Relaxed point defects in SrZnO2 (Pnma)

Each is one defect in a periodic cell, named by the atoms that it adds and removes. Nearby atoms may have rearranged, and its site needn't be the most stable one. Unless it was free, the lattice is the bulk crystal's, which may come from another functional.

O in place of one Sr atom (O49Sr23Zn24, charge -4), loosely relaxed in r2SCAN:
96
Lattice="-5.8182 -10.0104 0 5.8182 -10.0104 0 -5.8182 0 11.3308" pbc="T T T"
O -0.394 -17.274 0.4
O -1.534 -14.19 0.463
O -1.713 -10.941 0.47
O 4.426 -10.917 0.52
O -1.548 -7.49 0.53
O -1.487 -4.174 0.468
Zn 4.57 -8.995 0.63
Zn -1.075 -9.261 1.339
Sr 1.945 -10.728 1.393
Zn -1.045 -15.793 1.463
Sr -3.988 -14.198 1.457
Sr 1.858 -14.151 1.475
Zn -1.187 -12.513 1.48
Sr -4.062 -10.825 1.465
Sr -3.987 -7.503 1.514
Sr 1.645 -7.513 1.537
Zn -1.185 -5.835 1.494
Zn -1.118 -2.552 1.477
O 0.326 -12.472 2.707
O -2.587 -15.883 2.845
O 0.339 -15.736 2.828
O -5.485 -12.554 2.762
O -5.491 -9.178 2.753
O 0.264 -9.21 2.782
O 0.288 -5.789 2.79
O -2.589 -12.558 2.949
O -2.572 -9.213 2.925
O 3.172 -9.137 2.929
O -2.591 -2.506 2.913
O -2.587 -5.801 2.962
Sr -6.914 -10.782 4.017
Sr -1.08 -17.561 4.052
Zn -4.093 -9.187 4.145
Zn -4.054 -15.861 4.18
Sr -1.087 -14.184 4.192
Zn -4.071 -12.516 4.192
Zn 1.734 -12.483 4.161
Sr -1.112 -10.843 4.185
Zn 1.734 -9.189 4.2
Sr -1.131 -7.527 4.189
Zn -4.066 -5.82 4.228
Sr -1.095 -4.165 4.215
O -4.378 -14.199 5.194
O -4.415 -10.862 5.192
O 1.391 -10.85 5.221
O -4.401 -7.508 5.188
O 1.385 -7.501 5.194
O -4.417 -4.139 5.206
O -1.402 -15.847 6.097
O -7.238 -12.571 6.106
O -1.4 -12.492 6.115
O -7.204 -9.196 6.057
O -1.376 -9.189 6.111
O -1.382 -5.873 6.112
Zn -1.707 -14.153 7.139
Sr -4.735 -12.537 7.137
Zn -7.552 -10.874 7.076
Sr -4.708 -9.195 7.119
Zn -7.513 -7.535 7.133
Sr -4.682 -2.522 7.148
Sr -4.649 -15.879 7.186
Zn -1.73 -10.77 7.237
Sr 1.109 -9.152 7.221
Zn -1.696 -7.585 7.233
Sr -4.736 -5.865 7.19
Zn -1.701 -4.265 7.192
O -3.311 -10.919 8.348
O -3.31 -7.484 8.257
O -3.169 -17.524 8.396
O -3.184 -14.162 8.376
O -9.012 -10.872 8.377
O -3.212 -4.205 8.41
O -6.154 -10.931 8.502
O -0.213 -10.934 8.486
O -0.199 -7.421 8.511
O -6.081 -14.198 8.593
O -6.074 -7.555 8.557
O -6.116 -4.161 8.57
Zn -4.578 -14.182 9.837
Sr -7.649 -12.598 9.819
Sr -1.788 -12.333 9.833
Zn -4.697 -10.85 9.819
Sr -7.583 -9.196 9.833
Sr -7.55 -5.864 9.847
Zn -4.65 -0.819 9.839
Zn -4.438 -7.834 9.93
Sr -1.915 -6.237 9.948
Zn -4.651 -4.221 9.856
Zn -4.808 -17.492 10.04
O -4.062 -15.769 10.842
O -10.026 -9.215 10.849
O -4.336 -2.523 10.848
O -4.257 -12.496 10.866
O -4.421 -5.846 10.892
O -5.256 -9.378 10.977
O -2.831 -8.251 11.108

O in place of one Sr atom (O49Sr23Zn24, charge -1, atomic moments summing to 0.9 μB), loosely relaxed in r2SCAN:
96
Lattice="-5.8182 -10.0104 0 5.8182 -10.0104 0 -5.8182 0 11.3308" pbc="T T T"
O -1.491 -14.147 0.454
O -1.664 -10.886 0.457
O -1.514 -7.51 0.469
O -1.479 -4.2 0.459
O -1.471 -17.413 0.574
O 4.389 -10.92 0.578
Zn -1.132 -19.163 1.273
Zn -1.108 -9.224 1.427
Zn -1.133 -15.758 1.504
Sr -3.976 -14.156 1.474
Sr 1.846 -14.185 1.476
Zn -1.161 -12.482 1.475
Sr -4.022 -10.849 1.459
Sr 1.939 -10.833 1.484
Sr -3.98 -7.497 1.46
Zn -1.143 -5.865 1.475
Zn -1.134 -2.581 1.503
Sr 1.895 -7.44 1.563
O 0.339 -12.484 2.714
O -5.497 -9.161 2.686
O 0.335 -9.169 2.746
O 0.335 -5.823 2.747
O 0.346 -15.807 2.753
O -5.477 -12.543 2.76
O -2.57 -12.512 2.935
O -2.569 -9.181 2.899
O 3.252 -9.162 2.914
O -2.57 -5.844 2.921
O -2.575 -2.538 2.943
O -2.569 -15.789 2.962
Sr -1.067 -17.519 4.124
Sr -6.886 -10.828 4.106
Zn -4.079 -9.175 4.135
Zn -4.066 -15.832 4.197
Sr -1.072 -14.156 4.199
Zn -4.053 -12.507 4.173
Zn 1.745 -12.507 4.17
Sr -1.087 -10.84 4.187
Zn 1.771 -9.177 4.174
Sr -1.085 -7.51 4.179
Zn -4.053 -5.839 4.171
Sr -1.084 -4.182 4.194
O -4.398 -14.172 5.193
O -4.413 -10.833 5.162
O 1.431 -10.839 5.191
O -4.414 -7.514 5.159
O 1.431 -7.507 5.183
O -4.4 -4.165 5.176
O -1.371 -15.836 6.132
O -7.207 -12.528 6.117
O -1.384 -12.484 6.126
O -7.167 -9.175 6.108
O -1.399 -9.181 6.113
O -1.359 -5.855 6.111
Sr -4.637 -15.853 7.14
Sr -4.705 -12.549 7.078
Zn -7.522 -10.849 7.105
Sr -4.63 -9.171 7.144
Zn -7.481 -7.509 7.138
Sr -4.699 -5.8 7.092
Sr -4.657 -2.504 7.133
Zn -1.69 -14.132 7.16
Zn -1.687 -10.779 7.228
Sr 1.128 -9.167 7.151
Zn -1.659 -7.564 7.209
Zn -1.687 -4.223 7.158
O -3.269 -10.952 8.333
O -3.233 -7.377 8.278
O -3.142 -17.528 8.398
O -3.177 -14.188 8.397
O -8.981 -10.832 8.394
O -3.183 -4.16 8.392
O -6.103 -10.883 8.526
O -0.18 -10.92 8.47
O -0.162 -7.42 8.471
O -6.086 -14.177 8.59
O -6.058 -7.521 8.597
O -6.09 -4.168 8.584
Zn -4.619 -11.056 9.737
Zn -4.622 -17.567 9.826
Zn -4.583 -14.208 9.826
Sr -7.65 -12.557 9.83
Sr -7.586 -9.179 9.833
Zn -4.514 -7.356 9.758
Sr -7.595 -5.817 9.839
Zn -4.599 -4.161 9.828
Zn -4.646 -0.775 9.834
Sr -1.714 -12.32 9.875
Sr -1.707 -6.033 9.862
O -4.289 -15.871 10.847
O -4.324 -2.481 10.835
O -4.202 -12.56 10.876
O -10.051 -9.171 10.868
O -4.041 -8.922 10.914
O -4.246 -5.792 10.888
O -5.311 -9.711 11.072

O in place of one Sr atom (O49Sr23Zn24, charge -3, atomic moments summing to 0.9 μB), loosely relaxed in r2SCAN:
96
Lattice="-5.8182 -10.0104 0 5.8182 -10.0104 0 -5.8182 0 11.3308" pbc="T T T"
O -0.572 -17.307 0.433
O -1.544 -14.172 0.456
O -1.623 -10.897 0.47
O -1.523 -7.508 0.522
O -1.504 -4.199 0.46
O 4.392 -10.954 0.562
Zn 4.613 -9.077 1.02
Sr 1.888 -10.79 1.403
Zn -1.195 -9.232 1.449
Zn -1.104 -15.766 1.484
Sr -4.005 -14.198 1.454
Sr 1.834 -14.163 1.471
Zn -1.189 -12.508 1.48
Sr -4.072 -10.851 1.452
Sr -4.047 -7.494 1.482
Sr 1.587 -7.524 1.504
Zn -1.219 -5.845 1.501
Zn -1.149 -2.589 1.494
O 0.314 -12.487 2.716
O -5.567 -9.185 2.683
O -2.62 -15.884 2.842
O 0.308 -15.749 2.817
O -5.502 -12.571 2.76
O 0.244 -9.21 2.779
O 0.267 -5.81 2.776
O -2.604 -12.544 2.931
O -2.627 -9.206 2.923
O 3.172 -9.135 2.864
O -2.608 -2.535 2.931
O -2.614 -5.825 2.954
Sr -6.944 -10.812 4.047
Sr -1.123 -17.547 4.09
Zn -4.157 -9.187 4.119
Zn -4.082 -15.859 4.167
Sr -1.113 -14.179 4.201
Zn -4.09 -12.519 4.177
Zn 1.718 -12.506 4.169
Sr -1.123 -10.853 4.199
Zn 1.732 -9.187 4.167
Sr -1.15 -7.524 4.207
Zn -4.096 -5.827 4.211
Sr -1.109 -4.176 4.219
O -4.381 -14.198 5.187
O -4.457 -10.854 5.159
O 1.413 -10.845 5.196
O -4.447 -7.521 5.161
O 1.405 -7.51 5.177
O -4.431 -4.156 5.209
O -1.419 -15.844 6.107
O -7.228 -12.558 6.115
O -1.386 -12.495 6.111
O -7.214 -9.19 6.065
O -1.373 -9.19 6.102
O -1.379 -5.876 6.113
Sr -4.721 -12.541 7.132
Zn -7.526 -10.862 7.104
Sr -4.688 -9.19 7.112
Zn -7.515 -7.529 7.141
Sr -4.658 -2.511 7.149
Sr -4.634 -15.87 7.174
Zn -1.696 -14.138 7.155
Zn -1.69 -10.772 7.235
Sr 1.14 -9.17 7.196
Zn -1.678 -7.597 7.231
Sr -4.736 -5.852 7.164
Zn -1.691 -4.257 7.182
O -3.277 -10.927 8.315
O -3.284 -7.458 8.266
O -3.164 -17.536 8.416
O -3.177 -14.173 8.391
O -8.984 -10.86 8.396
O -3.196 -4.196 8.404
O -6.116 -10.905 8.525
O -0.183 -10.933 8.483
O -0.178 -7.43 8.486
O -6.082 -14.205 8.594
O -6.074 -7.527 8.553
O -6.102 -4.162 8.58
Zn -4.578 -14.184 9.835
Sr -7.621 -12.578 9.816
Sr -1.76 -12.314 9.848
Zn -4.612 -10.842 9.79
Sr -7.578 -5.851 9.841
Zn -4.619 -4.209 9.841
Zn -4.626 -0.799 9.833
Sr -7.526 -9.187 9.855
Zn -4.465 -7.684 9.855
Sr -1.823 -6.16 9.894
Zn -4.754 -17.537 9.967
O -4.317 -2.517 10.844
O -4.142 -15.808 10.85
O -4.264 -12.499 10.857
O -4.971 -9.279 10.911
O -10.005 -9.204 10.866
O -4.361 -5.865 10.861
O -2.659 -8.289 11.148

O in place of one Zn atom (O49Sr24Zn23, charge -2), loosely relaxed in r2SCAN:
96
Lattice="-5.8182 -10.0104 0 5.8182 -10.0104 0 -5.8182 0 11.3308" pbc="T T T"
O -1.437 -7.038 0.227
O -1.579 -17.563 0.431
O -1.582 -11.145 0.359
O 4.233 -10.807 0.427
O -1.554 -4.027 0.408
O -1.498 -14.297 0.46
O -1.481 -8.165 1.21
Zn -1.182 -19.193 1.484
Zn -1.179 -15.951 1.482
Sr -3.953 -14.181 1.483
Sr 1.801 -14.204 1.471
Zn -1.144 -12.618 1.456
Sr -3.8 -10.831 1.526
Sr 1.702 -10.828 1.513
Sr -3.864 -7.578 1.538
Sr 1.661 -7.59 1.514
Zn -1.139 -5.559 1.483
Zn -1.166 -2.402 1.477
O 0.311 -15.895 2.744
O 0.326 -12.593 2.747
O -5.505 -12.513 2.734
O -5.521 -9.18 2.737
O 0.316 -5.807 2.72
O -2.612 -15.887 2.925
O 0.433 -9.271 2.919
O 3.254 -9.191 2.94
O -2.597 -5.795 2.901
O -2.599 -2.507 2.924
O -2.588 -12.603 2.962
O -2.703 -9.323 3.15
Sr -1.107 -7.648 3.902
Sr -1.059 -10.837 4.074
Sr -1.129 -17.535 4.195
Zn -4.08 -15.863 4.198
Sr -1.083 -14.208 4.168
Zn -4.096 -12.506 4.191
Zn 1.76 -12.533 4.208
Sr -6.944 -10.863 4.199
Zn -4.077 -5.879 4.182
Sr -1.096 -4.192 4.208
Zn -4.183 -9.219 4.279
Zn 1.796 -9.204 4.264
O -4.445 -14.191 5.206
O -4.502 -7.506 5.244
O -4.408 -4.203 5.204
O -4.554 -10.903 5.277
O 1.532 -10.903 5.292
O 1.515 -7.493 5.257
O -1.368 -12.509 6.107
O -7.218 -9.194 6.138
O -1.322 -9.197 6.116
O -1.395 -5.857 6.101
O -1.406 -15.853 6.156
O -7.238 -12.536 6.162
Sr -4.735 -15.871 7.138
Zn -1.748 -14.153 7.105
Zn -1.71 -10.841 7.115
Zn -1.711 -7.534 7.078
Sr -4.737 -5.849 7.139
Zn -1.755 -4.213 7.137
Sr -4.763 -12.525 7.157
Zn -7.563 -10.83 7.193
Sr -4.753 -9.187 7.197
Sr 1.13 -9.184 7.175
Zn -7.56 -7.557 7.177
Sr -4.701 -2.509 7.165
O -3.233 -17.48 8.399
O -3.242 -14.143 8.364
O -9.043 -10.88 8.428
O -3.208 -10.846 8.383
O -3.199 -7.521 8.374
O -3.24 -4.227 8.393
O -6.134 -14.219 8.573
O -6.119 -10.859 8.603
O -0.293 -10.834 8.602
O -6.115 -7.494 8.584
O -0.3 -7.527 8.596
O -6.133 -4.148 8.562
Sr -7.691 -5.767 9.685
Zn -4.664 -14.187 9.843
Sr -7.662 -12.558 9.8
Sr -1.799 -12.477 9.828
Zn -4.626 -10.888 9.844
Sr -1.82 -9.175 9.822
Zn -4.62 -7.464 9.827
Sr -1.796 -5.866 9.841
Zn -4.61 -17.541 9.864
Zn -4.667 -4.184 9.852
Zn -4.609 -0.822 9.883
Sr -7.391 -9.199 10.284
O -4.394 -9.175 10.817
O -4.328 -15.847 10.853
O -4.296 -12.534 10.857
O -10.05 -9.173 10.894
O -4.28 -5.835 10.87
O -4.358 -2.528 10.862

O in place of one Zn atom (O49Sr24Zn23, charge -4), loosely relaxed in r2SCAN:
96
Lattice="-5.8182 -10.0104 0 5.8182 -10.0104 0 -5.8182 0 11.3308" pbc="T T T"
O -2.825 -6.939 0.045
O -0.25 -7.291 0.132
O -1.611 -11.034 0.434
O -1.523 -17.598 0.547
O -1.652 -14.192 0.506
O 4.278 -10.901 0.468
O -1.5 -4.18 0.451
Zn -1.279 -6.078 1.275
Zn -1.165 -15.861 1.418
Sr 1.848 -14.328 1.401
Sr -4.052 -14.246 1.457
Zn -1.211 -12.572 1.476
Sr -3.929 -10.866 1.519
Sr 1.701 -10.859 1.501
Zn 4.573 -9.267 1.524
Sr 1.712 -7.57 1.522
Zn -1.19 -2.541 1.482
Sr -4.252 -7.621 1.687
O 0.287 -12.602 2.732
O 0.227 -15.862 2.822
O -5.538 -12.55 2.765
O 0.237 -5.859 2.78
O -2.638 -15.869 2.944
O -5.638 -9.304 2.86
O 0.336 -9.234 2.873
O -2.633 -5.91 2.92
O -2.637 -2.57 2.908
O -2.636 -12.562 2.975
O 3.189 -9.258 2.97
O -2.742 -9.202 3.023
Sr -1.127 -10.805 4.033
Sr -1.13 -7.617 4.044
Sr -1.124 -4.257 4.115
Sr -1.209 -17.548 4.221
Zn -4.144 -15.886 4.181
Sr -1.141 -14.208 4.177
Zn 1.702 -12.566 4.164
Zn -4.131 -12.541 4.206
Sr -6.997 -10.907 4.226
Zn 1.701 -9.223 4.241
Zn -4.107 -5.88 4.202
Zn -4.169 -9.244 4.273
O -4.425 -14.21 5.234
O 1.482 -10.922 5.246
O -4.498 -7.529 5.239
O -4.408 -4.21 5.211
O -4.486 -10.903 5.278
O 1.511 -7.524 5.272
O -7.204 -12.501 6.136
O -1.381 -12.532 6.105
O -7.213 -9.2 6.147
O -1.323 -9.204 6.098
O -1.38 -5.874 6.094
O -1.398 -15.862 6.17
Zn -1.698 -14.178 7.145
Zn -1.661 -10.851 7.115
Zn -1.684 -4.181 7.089
Sr -4.666 -2.501 7.134
Sr -4.657 -15.882 7.179
Sr -4.694 -12.527 7.159
Zn -7.498 -10.813 7.239
Sr -4.67 -9.18 7.243
Sr 1.2 -9.165 7.241
Zn -7.491 -7.571 7.221
Zn -1.628 -7.545 7.155
Sr -4.618 -5.872 7.174
O -3.162 -4.146 8.331
O -3.168 -17.475 8.438
O -3.173 -14.197 8.449
O -9.022 -10.888 8.424
O -3.146 -10.897 8.379
O -3.125 -7.547 8.399
O -6.086 -14.132 8.491
O -5.983 -7.503 8.512
O -6.031 -4.117 8.535
O -6.056 -10.86 8.617
O -0.263 -10.864 8.577
O -0.185 -7.54 8.581
Sr -7.408 -5.839 9.73
Zn -4.677 -14.172 9.84
Sr -7.625 -12.485 9.835
Zn -4.555 -10.872 9.848
Sr -1.661 -5.848 9.842
Zn -4.529 -4.158 9.809
Sr -1.755 -12.524 9.86
Sr -1.714 -9.16 9.876
Zn -4.606 -0.825 9.878
Zn -4.659 -7.457 10.014
Zn -4.43 -17.382 10.065
Sr -7.472 -9.007 10.495
O -4.108 -9.264 10.83
O -3.962 -5.729 10.77
O -5.157 -15.696 10.912
O -4.255 -12.542 10.864
O -10.253 -9.235 10.948
O -4.355 -2.513 10.869

O in place of one Zn atom (O49Sr24Zn23, charge -1, atomic moments summing to 0.9 μB), loosely relaxed in r2SCAN:
96
Lattice="-5.8182 -10.0104 0 5.8182 -10.0104 0 -5.8182 0 11.3308" pbc="T T T"
O -1.351 -7.144 0.329
O -1.559 -17.56 0.443
O -1.602 -11.13 0.352
O 4.237 -10.816 0.432
O -1.557 -4.054 0.403
O -1.502 -14.291 0.457
O -1.353 -8.21 1.286
Zn -1.159 -12.604 1.448
Zn -1.194 -19.202 1.483
Zn -1.19 -15.933 1.488
Sr -3.964 -14.185 1.48
Sr 1.785 -14.184 1.47
Sr -3.841 -10.835 1.503
Sr 1.707 -10.837 1.486
Sr 1.719 -7.554 1.505
Zn -1.15 -5.528 1.53
Zn -1.179 -2.415 1.479
Sr -3.979 -7.574 1.563
O 0.306 -15.891 2.742
O 0.305 -12.568 2.74
O -5.515 -12.522 2.734
O 0.307 -5.809 2.734
O -5.55 -9.182 2.753
O -2.616 -15.879 2.931
O 0.396 -9.222 2.856
O 3.219 -9.192 2.931
O -2.609 -5.817 2.891
O -2.608 -2.515 2.923
O -2.601 -12.58 2.953
O -2.711 -9.255 3.084
Sr -1.11 -7.6 3.993
Sr -1.092 -10.818 4.066
Sr -1.137 -17.527 4.198
Zn -4.09 -15.852 4.197
Sr -1.095 -14.194 4.171
Zn -4.103 -12.512 4.188
Zn 1.732 -12.519 4.186
Sr -6.95 -10.863 4.194
Zn 1.77 -9.187 4.236
Zn -4.089 -5.854 4.186
Sr -1.105 -4.171 4.233
Zn -4.18 -9.206 4.261
O -4.445 -14.188 5.211
O 1.478 -10.872 5.243
O -4.487 -7.5 5.228
O 1.469 -7.502 5.231
O -4.412 -4.186 5.198
O -4.521 -10.885 5.251
O -1.372 -12.511 6.104
O -7.221 -9.193 6.129
O -1.342 -9.186 6.11
O -1.393 -5.861 6.101
O -1.407 -15.863 6.153
O -7.235 -12.535 6.167
Sr -4.716 -15.878 7.145
Zn -1.739 -14.162 7.107
Zn -1.704 -10.841 7.109
Zn -1.707 -7.529 7.101
Sr -4.733 -5.853 7.141
Zn -1.742 -4.218 7.146
Sr -4.742 -12.527 7.156
Zn -7.549 -10.832 7.189
Sr -4.737 -9.189 7.187
Sr 1.131 -9.183 7.177
Zn -7.543 -7.56 7.183
Sr -4.7 -2.504 7.156
O -3.212 -17.497 8.411
O -3.222 -14.166 8.377
O -9.028 -10.868 8.429
O -3.198 -10.85 8.379
O -3.198 -7.524 8.382
O -3.234 -4.227 8.392
O -6.116 -14.236 8.579
O -6.111 -10.858 8.601
O -0.286 -10.829 8.596
O -6.115 -7.51 8.607
O -0.29 -7.53 8.604
O -6.127 -4.161 8.561
Sr -7.662 -5.784 9.714
Zn -4.639 -14.206 9.846
Sr -7.652 -12.572 9.797
Sr -1.788 -12.483 9.823
Zn -4.613 -10.892 9.835
Sr -1.815 -9.182 9.827
Zn -4.608 -7.486 9.833
Sr -1.8 -5.875 9.844
Zn -4.66 -4.184 9.846
Zn -4.598 -17.548 9.863
Zn -4.603 -0.827 9.875
Sr -7.432 -9.251 10.193
O -4.38 -9.186 10.828
O -4.266 -15.868 10.874
O -4.295 -12.54 10.851
O -10.031 -9.174 10.903
O -4.305 -5.842 10.87
O -4.366 -2.529 10.863

O in place of one Zn atom (O49Sr24Zn23, charge -3, atomic moments summing to 0.9 μB), loosely relaxed in r2SCAN:
96
Lattice="-5.8182 -10.0104 0 5.8182 -10.0104 0 -5.8182 0 11.3308" pbc="T T T"
O -0.238 -7.105 0.047
O -2.395 -7.199 0.298
O -1.583 -11.066 0.418
O -1.48 -17.587 0.513
O -1.518 -14.241 0.496
O 4.241 -10.879 0.457
O -1.556 -4.156 0.465
Zn -1.246 -5.939 1.385
Zn -1.25 -15.9 1.505
Sr 1.783 -14.258 1.463
Sr -4.045 -14.212 1.472
Zn -1.199 -12.59 1.479
Sr -3.896 -10.831 1.507
Sr 1.673 -10.847 1.506
Zn 4.565 -9.255 1.519
Sr 1.706 -7.553 1.518
Zn -1.222 -2.51 1.491
Sr -4.248 -7.583 1.595
O -5.552 -12.529 2.749
O 0.208 -15.87 2.82
O 0.275 -12.581 2.758
O -5.634 -9.254 2.832
O 0.316 -9.194 2.842
O 0.22 -5.838 2.77
O -2.671 -15.871 2.943
O -2.655 -2.534 2.923
O -2.646 -12.572 2.956
O -2.758 -9.2 3.024
O 3.174 -9.232 2.951
O -2.674 -5.848 2.952
Sr -1.143 -10.79 4.026
Sr -1.186 -7.61 4.032
Sr -1.22 -17.547 4.239
Zn -4.169 -15.874 4.187
Sr -1.153 -14.199 4.197
Zn -4.151 -12.519 4.188
Zn 1.689 -12.549 4.191
Sr -6.998 -10.888 4.223
Zn 1.676 -9.204 4.215
Zn -4.144 -5.88 4.213
Sr -1.152 -4.221 4.151
Zn -4.186 -9.224 4.259
O -4.442 -14.197 5.216
O 1.455 -10.896 5.246
O -4.441 -4.2 5.223
O -4.506 -10.894 5.269
O -4.513 -7.527 5.256
O 1.5 -7.513 5.26
O -7.211 -12.515 6.147
O -1.379 -12.532 6.114
O -1.356 -9.201 6.098
O -1.38 -5.873 6.1
O -1.419 -15.864 6.175
O -7.228 -9.205 6.152
Sr -4.7 -12.527 7.148
Zn -1.665 -10.854 7.116
Zn -1.662 -7.539 7.133
Zn -1.684 -4.198 7.114
Sr -4.668 -2.514 7.15
Sr -4.661 -15.88 7.16
Zn -1.685 -14.179 7.158
Zn -7.505 -10.828 7.232
Sr -4.681 -9.184 7.226
Sr 1.185 -9.194 7.184
Zn -7.495 -7.572 7.225
Sr -4.649 -5.868 7.168
O -3.18 -17.496 8.438
O -3.179 -14.172 8.417
O -9.021 -10.899 8.419
O -3.149 -10.886 8.388
O -3.137 -7.536 8.421
O -3.162 -4.178 8.354
O -6.076 -14.17 8.528
O -6.008 -7.504 8.527
O -6.064 -10.862 8.62
O -0.265 -10.864 8.583
O -0.224 -7.566 8.558
O -6.046 -4.165 8.579
Zn -4.628 -14.176 9.837
Sr -7.622 -12.52 9.824
Zn -4.547 -10.896 9.839
Sr -7.557 -5.843 9.763
Zn -4.527 -4.194 9.825
Zn -4.528 -17.546 9.908
Sr -7.429 -15.874 9.882
Sr -1.741 -12.532 9.86
Sr -1.757 -9.185 9.863
Zn -4.589 -7.417 9.928
Zn -4.585 -0.842 9.865
Sr -7.298 -9.101 10.415
O -4.234 -9.235 10.824
O -3.924 -5.755 10.821
O -4.731 -15.825 10.856
O -4.272 -12.546 10.875
O -10.229 -9.225 10.92
O -4.34 -2.528 10.869

O in place of one Zn atom (O49Sr24Zn23, charge +1, atomic moments summing to 0.9 μB), loosely relaxed in r2SCAN:
96
Lattice="-5.8182 -10.0104 0 5.8182 -10.0104 0 -5.8182 0 11.3308" pbc="T T T"
O -1.598 -7.308 0.375
O -1.553 -17.523 0.475
O -1.515 -14.195 0.453
O -1.422 -10.97 0.469
O 4.287 -10.834 0.476
O -1.512 -4.132 0.456
Sr 1.872 -10.889 1.446
O -1.039 -9.336 1.422
Sr 1.825 -7.501 1.445
Zn -1.183 -19.181 1.482
Zn -1.149 -15.859 1.467
Sr -3.991 -14.17 1.485
Sr 1.834 -14.205 1.486
Zn -1.136 -12.612 1.514
Sr -3.932 -10.818 1.539
Sr -3.905 -7.518 1.516
Zn -1.163 -5.784 1.466
Zn -1.137 -2.494 1.469
O -0.009 -9.307 2.237
O 0.327 -15.844 2.731
O -5.477 -12.51 2.73
O 0.338 -12.499 2.747
O 0.313 -5.885 2.721
O -5.537 -9.176 2.752
O -2.596 -15.841 2.916
O -2.572 -12.511 2.946
O 3.113 -9.177 2.894
O -2.581 -2.507 2.924
O -2.579 -5.826 2.958
O -2.658 -9.167 3.089
Sr -1.066 -17.465 4.135
Sr -6.877 -10.895 4.141
Zn -4.082 -15.854 4.173
Sr -1.081 -14.183 4.198
Zn -4.07 -12.523 4.194
Zn 1.76 -12.513 4.194
Sr -1.112 -10.84 4.193
Zn -4.174 -9.173 4.244
Sr -1.122 -7.515 4.173
Zn -4.08 -5.829 4.194
Sr -1.084 -4.176 4.18
Zn 2.214 -9.18 4.59
O -4.432 -14.19 5.193
O -4.489 -10.852 5.218
O 1.358 -10.829 5.186
O -4.498 -7.5 5.22
O 1.346 -7.528 5.167
O -4.428 -4.165 5.211
O -7.577 -9.174 5.978
O -1.414 -15.851 6.13
O -7.236 -12.503 6.127
O -1.396 -12.502 6.121
O -1.393 -5.848 6.115
O -1.399 -9.176 6.151
Zn -1.737 -14.169 7.137
Zn -7.598 -10.83 7.138
Zn -7.595 -7.517 7.134
Zn -1.741 -4.179 7.128
Sr -4.72 -15.851 7.153
Sr -4.741 -12.516 7.152
Zn -1.725 -10.848 7.158
Sr -4.678 -9.172 7.197
Zn -1.723 -7.502 7.152
Sr -4.737 -5.83 7.157
Sr -4.718 -2.494 7.162
Sr 1.046 -9.176 7.252
O -3.226 -17.512 8.425
O -3.224 -14.167 8.392
O -9.038 -10.842 8.436
O -3.219 -10.846 8.401
O -3.215 -7.498 8.401
O -3.212 -4.166 8.405
O -6.135 -7.535 8.548
O -6.128 -14.179 8.577
O -6.141 -10.804 8.558
O -0.306 -10.844 8.626
O -0.307 -7.507 8.621
O -6.118 -4.152 8.585
Zn -4.645 -14.183 9.847
Sr -7.629 -12.532 9.79
Sr -1.814 -12.506 9.839
Zn -4.65 -10.846 9.835
Sr -1.822 -9.173 9.849
Zn -4.65 -7.493 9.832
Sr -7.642 -5.801 9.791
Sr -1.805 -5.841 9.836
Zn -4.625 -17.514 9.887
Zn -4.635 -4.16 9.856
Zn -4.624 -0.834 9.888
Sr -7.572 -9.139 9.969
O -4.302 -9.171 10.834
O -4.32 -15.836 10.878
O -4.31 -12.509 10.856
O -10.072 -9.178 10.903
O -4.297 -5.837 10.857
O -4.254 -2.499 10.89

Sr in place of one O atom (O47Sr25Zn24, charge +2), loosely relaxed in r2SCAN:
96
Lattice="-5.8182 -10.0104 0 5.8182 -10.0104 0 -5.8182 0 11.3308" pbc="T T T"
O 4.127 -10.856 0.387
O 4.135 -7.502 0.399
O -1.475 -14.247 0.472
O -1.558 -10.848 0.503
O -1.561 -7.509 0.499
O -1.497 -4.116 0.452
Sr -4.021 -7.469 1.34
Sr 1.732 -14.207 1.402
Sr -4.091 -14.149 1.411
Zn -1.263 -12.573 1.435
Sr -4.026 -10.886 1.357
Sr 1.73 -10.838 1.392
Sr 1.727 -7.515 1.395
Zn -1.266 -5.782 1.426
Zn -1.001 -19.195 1.489
Zn -1.236 -15.965 1.501
Zn -1.357 -9.177 1.528
Zn -1.24 -2.4 1.476
O 0.222 -12.615 2.695
O 0.135 -9.179 2.734
O 0.211 -5.748 2.688
O -2.773 -15.739 2.829
O -2.764 -2.604 2.824
O 0.144 -16.198 2.921
O -2.681 -12.522 2.877
O -5.66 -12.25 2.868
O 3.027 -9.179 2.896
O -2.69 -5.825 2.862
O -2.857 -9.171 3.051
Sr -5.245 -9.09 4.044
Zn -4.254 -15.66 4.099
Zn 1.588 -12.684 4.106
Sr -1.034 -11.006 4.063
Zn 1.506 -9.183 4.105
Sr -1.052 -7.354 4.065
Sr -1.17 -4.109 4.147
Sr -1.161 -14.249 4.153
Zn -4.135 -12.411 4.161
Zn -4.12 -5.926 4.169
Sr -1.802 -0.966 4.228
Sr -1.879 -17.381 4.26
O 1.479 -10.906 5.085
Zn -2.916 -9.196 5.089
O 1.462 -7.443 5.077
O -4.475 -14.084 5.181
O -4.47 -4.258 5.181
O -4.11 -10.766 5.34
O -4.019 -7.552 5.376
O -7.045 -9.168 6.014
O -1.435 -15.856 6.13
O -7.256 -12.503 6.121
O -1.306 -12.533 6.061
O -1.299 -9.182 6.068
O -1.298 -5.815 6.062
Sr -4.63 -15.833 7.109
Zn -1.662 -14.163 7.132
Sr -4.665 -12.516 7.147
Sr 1.151 -9.176 7.123
Zn -1.671 -7.404 7.148
Zn -1.661 -4.185 7.131
Sr -4.621 -2.517 7.11
Zn -1.661 -10.947 7.153
Zn -7.442 -10.828 7.16
Zn -7.437 -7.52 7.169
Sr -4.657 -5.83 7.156
Sr -4.701 -9.174 7.397
O -3.149 -17.541 8.336
O -8.965 -10.821 8.338
O -3.16 -14.171 8.374
O -3.149 -10.854 8.403
O -3.146 -7.497 8.414
O -3.156 -4.18 8.379
O -6.072 -14.184 8.544
O -0.231 -10.837 8.52
O -0.235 -7.517 8.516
O -6.071 -4.166 8.544
O -6.084 -10.861 8.594
O -6.081 -7.489 8.598
Zn -4.569 -17.536 9.759
Zn -4.594 -14.192 9.791
Sr -7.575 -12.533 9.818
Sr -1.75 -12.515 9.841
Zn -4.582 -10.899 9.842
Zn -4.58 -7.454 9.846
Sr -7.579 -5.819 9.814
Zn -4.594 -4.159 9.795
Zn -4.565 -0.82 9.766
Sr -7.564 -9.177 9.877
Sr -1.767 -9.176 9.856
Sr -1.744 -5.838 9.852
O -4.287 -15.869 10.798
O -4.344 -12.549 10.844
O -10.009 -9.176 10.773
O -4.391 -9.177 10.786
O -4.342 -5.803 10.848
O -4.28 -2.486 10.802
